Relaxed structures from a DFT study of the reaction O-SiMe2(NMe2)* + H2O → O-SiMe(NMe2)(OH)* + CH4 (co-reactant's ligand exchange; following O-H* + SiMe2(NMe2)2 → O-SiMe2(NMe2)* + HNMe2; the grafted Si is bonded to one O of the surface) on α-cristobalite SiO2(101) with 4.9 single silanols per nm²

They can include metastable forms and reference structures, such as a clean host or a free molecule. Learned potentials proposed many of the starting structures, and made any amorphous part.

A slab (C3H25NO65Si33), relaxed in r2SCAN+rVV10 with the first 40 atoms held:
127
Lattice="12.8567 0 0 -2.0524 12.6918 0 0 0 27.5" pbc="T T F"
H 7.08 2.814 6
H 3.353 5.987 6
H -0.375 9.16 6
H 8.755 12.333 6
H 1.73 0.184 6.474
H 10.859 3.357 6.474
H 7.132 6.53 6.474
H 3.405 9.703 6.474
O 5.86 1.102 7.332
O 2.133 4.275 7.332
O 11.262 7.448 7.332
O 7.535 10.621 7.332
Si 6.589 2.542 7.355
Si 2.862 5.715 7.355
Si -0.866 8.888 7.355
Si 8.264 12.061 7.355
Si 2.254 0.295 7.843
O 9.267 0.518 7.773
Si 11.383 3.467 7.843
O 5.539 3.691 7.773
Si 7.656 6.64 7.843
O 1.812 6.864 7.773
Si 3.929 9.813 7.843
O 10.941 10.037 7.773
O 0 2.816 7.898
O 9.129 5.989 7.898
O 5.402 9.162 7.898
O 1.675 12.335 7.898
Si 5.232 0.017 8.345
O 2.383 1.84 8.29
Si 1.505 3.19 8.345
O 11.512 5.013 8.29
Si 10.634 6.363 8.345
O 7.785 8.186 8.29
Si 6.907 9.536 8.345
O 4.058 11.358 8.29
O 7.806 2.577 8.414
O 4.078 5.75 8.414
O 0.351 8.923 8.414
O 9.481 12.096 8.414
Si 9.107 1.722 8.849
Si 1.643 8.063 8.848
Si 10.782 11.239 8.849
O 10.408 2.677 8.863
Si 5.377 4.891 8.857
O 6.68 5.848 8.863
O 2.953 9.012 8.867
O -0.773 12.195 8.864
O 5.281 0.648 9.83
O 1.548 3.839 9.819
O 10.659 7.017 9.82
O 6.896 10.134 9.847
O 1.368 7.486 10.328
O 10.601 10.665 10.349
O 8.939 1.152 10.352
O 5.2 4.312 10.356
O 0.128 2.138 11.21
O 9.225 5.344 11.229
O 1.854 11.617 11.24
Si 4.643 0.367 11.28
Si 0.897 3.563 11.26
Si 10.022 6.751 11.272
Si 6.31 9.924 11.336
O 5.545 8.51 11.443
O 3.588 1.541 11.625
O -0.141 4.743 11.619
O 9.009 7.948 11.66
O 5.312 11.144 11.692
Si 1.949 7.623 11.83
Si 9.446 1.379 11.872
Si 5.683 4.502 11.894
O 3.412 6.958 11.866
Si -1.718 10.868 11.863
O 10.913 0.748 12.11
O 7.168 3.902 12.113
O -0.249 10.241 12.059
O 9.573 2.944 12.248
O 5.776 6.053 12.315
O 2.108 9.177 12.254
Si 1.301 10.568 12.35
O -1.606 12.43 12.253
O 5.793 0.406 12.418
Si 12.464 1.111 12.353
O 2.062 3.567 12.382
Si 8.706 4.302 12.363
O 11.197 6.757 12.381
Si 4.871 7.395 12.421
O 7.544 10 12.387
Si 3.372 2.691 12.747
O 8.399 0.628 12.843
O 4.656 3.665 12.83
Si -0.355 5.879 12.753
O 0.938 6.846 12.831
Si 8.839 9.113 12.765
O 10.119 10.091 12.845
Si 5.094 12.298 12.808
O -0.173 1.798 13.818
O 8.91 4.993 13.828
O 1.485 11.238 13.828
O 4.692 7.9 13.926
H 0.737 1.77 14.149
O 3.003 1.986 14.173
H 9.819 4.99 14.161
O -0.725 5.175 14.175
O 8.586 8.477 14.249
H 2.352 11.116 14.232
H 3.379 1.114 14.334
H -0.353 4.303 14.343
H 8.582 7.516 14.324
O 4.874 11.657 14.268
H 5.298 8.52 14.388
H 8.128 11.601 14.391
H 10.463 0.535 14.996
H 7.142 9.392 15.112
O 6.209 9.625 15.234
C 8.2 12.196 15.303
Si 5.674 11.134 15.621
H 9.06 11.836 15.883
N 6.972 12.124 16.075
H 3.65 10.236 16.612
H 9.078 1.405 16.824
C 4.377 10.991 16.924
H 3.839 11.927 17.079
C 8.994 0.37 17.178
H 8.066 0.279 17.741
H 9.826 0.186 17.869
H 4.791 10.667 17.88

A slab (C3H25NO65Si33), relaxed in r2SCAN+rVV10 with the first 40 atoms held:
127
Lattice="12.8567 0 0 -2.0524 12.6918 0 0 0 27.5" pbc="T T F"
H 7.08 2.814 6
H 3.353 5.987 6
H -0.375 9.16 6
H 8.755 12.333 6
H 1.73 0.184 6.474
H 10.859 3.357 6.474
H 7.132 6.53 6.474
H 3.405 9.703 6.474
O 5.86 1.102 7.332
O 2.133 4.275 7.332
O 11.262 7.448 7.332
O 7.535 10.621 7.332
Si 6.589 2.542 7.355
Si 2.862 5.715 7.355
Si -0.866 8.888 7.355
Si 8.264 12.061 7.355
Si 2.254 0.294 7.843
O 9.266 0.518 7.774
Si 11.383 3.467 7.843
O 5.539 3.691 7.774
Si 7.656 6.64 7.843
O 1.812 6.864 7.774
Si 3.929 9.813 7.843
O 10.942 10.037 7.774
O 0 2.816 7.898
O 9.129 5.989 7.898
O 5.402 9.162 7.898
O 1.675 12.335 7.898
Si 5.232 0.017 8.345
O 2.383 1.84 8.29
Si 1.505 3.19 8.345
O 11.512 5.013 8.29
Si 10.634 6.363 8.345
O 7.785 8.186 8.29
Si 6.907 9.536 8.345
O 4.058 11.358 8.29
O 7.806 2.577 8.414
O 4.078 5.75 8.414
O 0.351 8.923 8.414
O 9.48 12.096 8.414
Si 9.102 1.72 8.843
O 10.41 2.67 8.866
Si 5.379 4.89 8.851
O 6.679 5.849 8.864
Si 1.651 8.068 8.862
O 2.957 9.018 8.862
Si 10.774 11.238 8.851
O -0.775 12.189 8.867
O 5.289 0.652 9.82
O 1.546 3.787 9.848
O 10.679 7.008 9.821
O 6.903 10.175 9.831
O 8.873 1.144 10.331
O 5.202 4.287 10.338
O 10.52 10.677 10.344
O 1.473 7.543 10.384
O 9.259 5.297 11.204
O 1.802 11.634 11.201
Si 4.617 0.368 11.251
O 0.11 2.134 11.304
Si 0.926 3.534 11.314
Si 10.022 6.723 11.26
O 5.516 8.501 11.293
Si 6.285 9.924 11.299
O 3.576 1.568 11.559
O 8.984 7.905 11.617
O -0.071 4.756 11.658
O 5.273 11.116 11.7
Si 9.406 1.334 11.841
Si 5.705 4.491 11.864
Si 1.95 7.735 11.926
Si 11.062 10.825 11.861
O 10.861 0.651 11.993
O -0.313 10.211 11.952
O 7.188 3.894 12.094
O 3.421 7.111 12.149
O 9.58 2.891 12.236
O 5.793 6.055 12.229
Si 8.734 4.264 12.343
O -1.688 12.376 12.321
O 5.769 0.414 12.384
Si 12.378 1.059 12.356
O 2.082 3.502 12.449
O 11.183 6.732 12.387
Si 4.978 7.438 12.398
O 2.038 9.284 12.385
O 7.486 9.939 12.383
Si 1.186 10.664 12.359
Si 3.436 2.659 12.747
O 8.371 0.598 12.833
O 4.678 3.686 12.821
Si -0.342 5.9 12.77
Si 8.773 9.04 12.753
O 10.068 10.005 12.843
Si 5.051 12.286 12.795
O 0.909 6.917 12.862
O 1.193 11.483 13.745
O 12.508 1.785 13.815
O 8.953 4.956 13.805
O 5.195 8.028 13.893
H 3.042 0.945 14.082
H 9.86 4.928 14.141
O 3.377 1.853 14.168
O -0.698 5.2 14.2
H 6.107 8.176 14.177
O 8.415 8.328 14.175
H 8.718 7.421 14.298
O 4.835 11.661 14.262
H -0.255 4.368 14.393
H 1.854 11.316 14.52
H 12.277 1.265 14.587
H 3.667 9.404 15.021
H 4.998 1.327 15.076
O 5.708 0.995 15.649
H 2.018 9.14 15.602
Si 4.135 12.141 15.664
C 2.958 9.662 15.806
N 2.722 11.112 15.83
H 0.813 10.995 16.701
H 3.345 9.299 16.766
C 1.776 11.478 16.89
H 1.628 12.558 16.904
H 6.193 12.613 16.89
C 5.352 11.931 17.031
H 5.745 10.913 17.052
H 2.126 11.16 17.88
H 4.905 12.149 18.002

A slab (C3H25NO65Si33), relaxed in r2SCAN+rVV10 with the first 40 atoms held:
127
Lattice="12.8567 0 0 -2.0524 12.6918 0 0 0 27.5" pbc="T T F"
H 7.08 2.814 6
H 3.353 5.987 6
H -0.375 9.16 6
H 8.755 12.333 6
H 1.73 0.184 6.474
H 10.859 3.357 6.474
H 7.132 6.53 6.474
H 3.405 9.703 6.474
O 5.86 1.102 7.332
O 2.133 4.275 7.332
O 11.262 7.448 7.332
O 7.535 10.621 7.332
Si 6.589 2.542 7.355
Si 2.862 5.715 7.355
Si -0.866 8.888 7.355
Si 8.264 12.061 7.355
Si 2.254 0.294 7.843
O 9.266 0.518 7.774
Si 11.383 3.467 7.843
O 5.539 3.691 7.774
Si 7.656 6.64 7.843
O 1.812 6.864 7.774
Si 3.929 9.813 7.843
O 10.942 10.037 7.774
O 0 2.816 7.898
O 9.129 5.989 7.898
O 5.402 9.162 7.898
O 1.675 12.335 7.898
Si 5.232 0.017 8.345
O 2.383 1.84 8.29
Si 1.505 3.19 8.345
O 11.512 5.013 8.29
Si 10.634 6.363 8.345
O 7.785 8.186 8.29
Si 6.907 9.536 8.345
O 4.058 11.358 8.29
O 7.806 2.577 8.414
O 4.078 5.75 8.414
O 0.351 8.923 8.414
O 9.48 12.096 8.414
Si 9.108 1.721 8.848
Si 5.379 4.892 8.85
Si 10.775 11.236 8.849
O 10.408 2.678 8.863
O 6.679 5.85 8.862
Si 1.65 8.064 8.856
O 2.952 9.021 8.863
O -0.774 12.187 8.867
O 5.239 0.638 9.832
O 1.548 3.825 9.829
O 10.673 7.018 9.816
O 6.897 10.179 9.829
O 8.942 1.149 10.35
O 5.211 4.293 10.34
O 10.525 10.659 10.335
O 1.467 7.486 10.354
O 0.14 2.135 11.246
O 9.21 5.358 11.21
Si 4.61 0.43 11.3
Si 0.896 3.566 11.277
Si 10.005 6.767 11.256
O 5.468 8.562 11.315
Si 6.272 9.964 11.301
O 1.8 11.698 11.373
O 3.599 1.645 11.627
O -0.142 4.758 11.611
O 8.987 7.968 11.602
O 5.286 11.187 11.681
Si 11.077 10.827 11.847
Si 9.458 1.388 11.866
Si 5.706 4.536 11.862
Si 1.95 7.684 11.891
O -0.315 10.169 11.946
O 10.916 0.75 12.114
O 7.175 3.914 12.124
O 3.421 7.061 12.121
O 9.588 2.957 12.22
O 5.828 6.108 12.188
O -1.627 12.387 12.243
Si 8.719 4.311 12.35
O 2.058 9.243 12.287
O 5.805 0.509 12.388
Si 12.472 1.083 12.368
O 2.043 3.596 12.421
O 11.165 6.76 12.383
Si 4.96 7.457 12.394
O 7.469 9.976 12.388
Si 1.178 10.595 12.394
Si -0.373 5.896 12.743
O 8.403 0.655 12.844
Si 3.392 2.774 12.775
O 4.658 3.778 12.832
O 0.902 6.883 12.834
Si 8.768 9.088 12.752
O 10.057 10.06 12.844
Si 5.078 12.355 12.777
O -0.161 1.741 13.844
O 8.945 4.987 13.819
O 5.139 8.019 13.904
O 1.106 11.155 13.903
H 9.857 4.967 14.14
H 0.735 1.667 14.196
O 3.113 2.092 14.222
O -0.737 5.183 14.166
H 6.042 8.21 14.188
O 8.416 8.364 14.168
O 4.833 11.732 14.244
H -0.336 4.325 14.338
H 8.73 7.462 14.289
H 1.806 11.698 14.3
H 3.789 1.494 14.578
O 4.822 0.047 15.448
H 7.324 1.804 15.531
Si 4.362 12.251 15.719
H 2.798 9.977 15.793
H 4.184 8.979 16.221
H 2.238 12.673 16.249
H 8.505 0.737 16.278
C 7.444 0.992 16.253
C 3.54 9.792 16.572
N 4.306 11.001 16.861
H 7.156 1.373 17.234
H 3.011 9.455 17.47
H 6.047 10.021 17.571
C 5.325 10.792 17.872
H 5.873 11.713 18.065
H 4.867 10.469 18.813
